Relaxed structures from a DFT study of the gas-phase ligand exchange Hf(CH3O)4 + BH3 → HfH(CH3O)3 + BH2OCH3

They can include metastable forms and fragments. Learned potentials proposed many of the starting structures.

A free molecule (1 B, 1 C, 5 H and 1 O atoms, singlet), relaxed in ωB97X-D3(BJ):
8
pbc="F F F"
B 0.179 -1.259 -0.47
H 0.395 -1.987 -1.399
H 0.017 -1.668 0.654
O 0.119 0.059 -0.728
C -0.129 1.019 0.293
H -0.258 0.535 1.275
H -1.041 1.582 0.039
H 0.718 1.72 0.337

An intermediate (1 B, 4 C, 15 H, 1 Hf and 4 O atoms, singlet), relaxed in ωB97X-D3(BJ):
25
pbc="F F F"
Hf -0.151 0.228 0.17
C -0.973 0.832 3.307
H -1.262 1.898 3.319
H -0.121 0.697 3.996
H -1.822 0.239 3.691
O -0.635 0.422 2.018
C -0.69 3.007 -1.485
H -1.301 3.775 -0.977
H 0.216 3.497 -1.882
H -1.271 2.614 -2.338
O -0.349 1.986 -0.599
C 3.102 -0.292 -0.105
H 3.393 -1.223 -0.625
H 3.589 -0.286 0.886
H 3.491 0.563 -0.687
O 1.716 -0.217 0.025
C 0.021 -2.879 -0.614
H 0.694 -2.529 -1.416
H 0.624 -3.226 0.237
H -0.594 -3.709 -0.997
O -0.829 -1.829 -0.172
B -1.594 -1.097 -1.26
H -2.206 -0.222 -0.612
H -0.723 -0.492 -1.934
H -2.324 -1.756 -1.946
